Relaxed surfaces of Li8Pb3 (R-3m)

Miller indices refer to the conventional cell with roughly a = 4.7 Å, c = 32.0 Å. A slab's termination, or an adsorbate's site, needn't be the most stable one. Unless it was free, the lattice is the bulk crystal's, which may come from another functional.

A (0001) slab (8 Li and 3 Pb atoms), relaxed in r2SCAN with the first 3 atoms held:
11
Lattice="4.7416 0 0 -2.3708 4.1063 0 0 0 24.1981" pbc="T T F"
Li 2.371 1.369 11.073
Li 0 2.738 11.971
Pb 0 0 12.967
Li 0 0 7.55
Li 2.371 1.369 8.401
Pb 0 2.738 8.994
Li 0 0 10.134
Li 2.371 1.369 14.075
Li 0 2.738 14.961
Pb 0 0 15.945
Li 2.371 1.369 16.895

A (0001) slab (16 Li and 6 Pb atoms), relaxed in r2SCAN with the first 8 atoms held:
22
Lattice="4.7416 0 0 0 8.2126 0 0 0 25.096" pbc="T T F"
Li 2.371 1.369 11.073
Li 0 5.475 11.073
Li 0 2.738 11.971
Li 2.371 6.844 11.971
Pb 0 0 12.967
Pb 2.371 4.106 12.967
Li 2.371 1.369 14.095
Li 0 5.475 14.095
Li 0 0.015 7.64
Li 2.371 1.598 8.234
Li 0 5.282 8.155
Pb 2.371 6.945 9.027
Pb 0 2.634 9.226
Li 2.371 4.134 9.848
Li 0 8.181 10.207
Li 0 2.745 14.622
Li 2.371 6.819 15.038
Pb 0 0.057 15.968
Pb 2.371 4.044 16.103
Li 2.371 1.133 16.861
Li 0 5.647 16.912
Li 0 2.742 17.199

A (01-12) slab (24 Li and 9 Pb atoms), relaxed in r2SCAN:
33
Lattice="4.7416 0 0 0 11.0214 0 0 0 25.9866" pbc="T T F"
Li 0 8.468 7.547
Li 2.371 4.323 7.712
Li 0 0.335 7.841
Li 2.371 7.194 8.635
Pb 0 3.008 8.693
Pb 2.371 9.913 8.827
Pb 0 5.899 9.34
Li 2.371 1.64 9.431
Li 0 8.768 10.197
Li 2.371 4.474 10.448
Li 0 0.555 10.748
Li 2.371 7.476 11.361
Li 0 3.487 11.587
Li 2.371 10.189 11.762
Li 0 6.255 12.339
Pb 2.371 2.031 12.545
Pb 0 8.982 12.993
Pb 2.371 4.91 13.442
Li 0 0.686 13.648
Li 2.371 7.774 14.225
Li 0 3.455 14.399
Li 2.371 10.487 14.625
Li 0 6.386 15.238
Li 2.371 2.468 15.538
Li 0 9.195 15.789
Pb 0 1.043 16.646
Li 2.371 5.301 16.555
Pb 2.371 8.05 17.16
Pb 0 3.934 17.294
Li 2.371 10.769 17.352
Li 0 6.607 18.146
Li 2.371 2.618 18.275
Li 0 9.495 18.44

A (0 1 -1 11) slab (40 Li and 15 Pb atoms), relaxed in r2SCAN:
55
Lattice="4.7416 0 0 2.3708 18.4574 0 0 0 24.0845" pbc="T T F"
Li 4.749 13.332 6.453
Li 4.747 17.03 6.986
Li 4.75 10.359 7.073
Pb 4.747 0.054 7.307
Pb 2.378 12.094 7.26
Li 2.375 1.757 7.542
Li 4.748 3.353 7.494
Li 2.375 15.113 7.455
Li 4.746 6.465 7.613
Li 2.377 8.307 7.623
Pb 2.376 4.925 7.912
Pb 4.743 15.027 9.13
Li 4.749 12.01 9.18
Pb 4.75 8.671 9.458
Li 2.374 10.368 9.523
Li 4.745 18.258 9.54
Li 2.375 13.494 9.801
Pb 4.743 1.451 9.944
Li 4.744 4.918 9.915
Li 2.379 6.943 9.903
Li 2.374 16.744 9.884
Li 2.372 3.097 10.027
Li 4.739 10.415 11.697
Li 4.742 13.592 11.725
Li 4.74 6.963 11.862
Pb 4.746 16.616 11.906
Pb 2.371 5.059 12.042
Li 2.366 8.897 11.982
Li 2.375 1.221 12.103
Li 4.743 3.155 12.222
Pb 2.367 11.958 12.179
Li 2.371 14.982 12.36
Li 2.374 18.159 12.388
Li 2.37 7.02 14.057
Pb 4.74 8.666 14.141
Li 2.363 3.174 14.181
Li 4.739 5.199 14.169
Li 4.738 11.83 14.2
Li 4.738 15.08 14.283
Li 2.368 10.316 14.545
Pb 4.733 1.446 14.626
Li 4.739 18.206 14.562
Li 2.364 16.564 14.904
Pb 2.369 13.548 14.954
Pb 2.365 5.192 16.173
Li 2.365 1.81 16.461
Li 4.737 3.652 16.472
Li 2.366 8.36 16.542
Li 4.735 6.764 16.591
Li 4.737 13.461 16.63
Pb 4.736 10.063 16.778
Pb 4.734 16.481 16.824
Li 2.362 18.216 17.012
Li 2.365 11.545 17.099
Li 2.364 15.242 17.631

A (01-15) slab (24 Li and 9 Pb atoms), relaxed in r2SCAN with the first 13 atoms held:
33
Lattice="4.7416 0 0 2.3708 12.6813 0 0 0 25.7236" pbc="T T F"
Li 2.371 10.631 10.932
Li 4.742 3.651 11.335
Li 4.742 9.137 11.6
Pb 2.371 2.074 11.95
Li 2.371 7.545 12.205
Li 4.742 0.386 12.493
Pb 4.742 6.033 12.862
Li 4.742 11.68 13.23
Li 2.371 4.521 13.518
Pb 2.371 9.992 13.774
Li 4.742 2.929 14.124
Li 4.742 8.415 14.389
Li 2.371 1.435 14.792
Li 4.742 7.212 7.657
Li 2.371 5.592 7.882
Pb 4.742 4.287 8.612
Li 4.742 9.931 8.762
Li 2.371 2.717 8.966
Pb 2.371 8.229 9.269
Li 4.742 1.245 9.783
Li 4.742 6.741 10.185
Pb 4.742 12.25 10.372
Li 2.371 5.203 10.603
Li 2.371 6.863 15.12
Pb 2.371 12.498 15.352
Li 4.742 5.325 15.538
Li 4.742 10.821 15.941
Pb 2.371 3.837 16.454
Li 2.371 9.349 16.758
Li 4.742 2.136 16.962
Pb 4.742 7.779 17.112
Li 2.371 6.474 17.841
Li 4.742 4.854 18.066
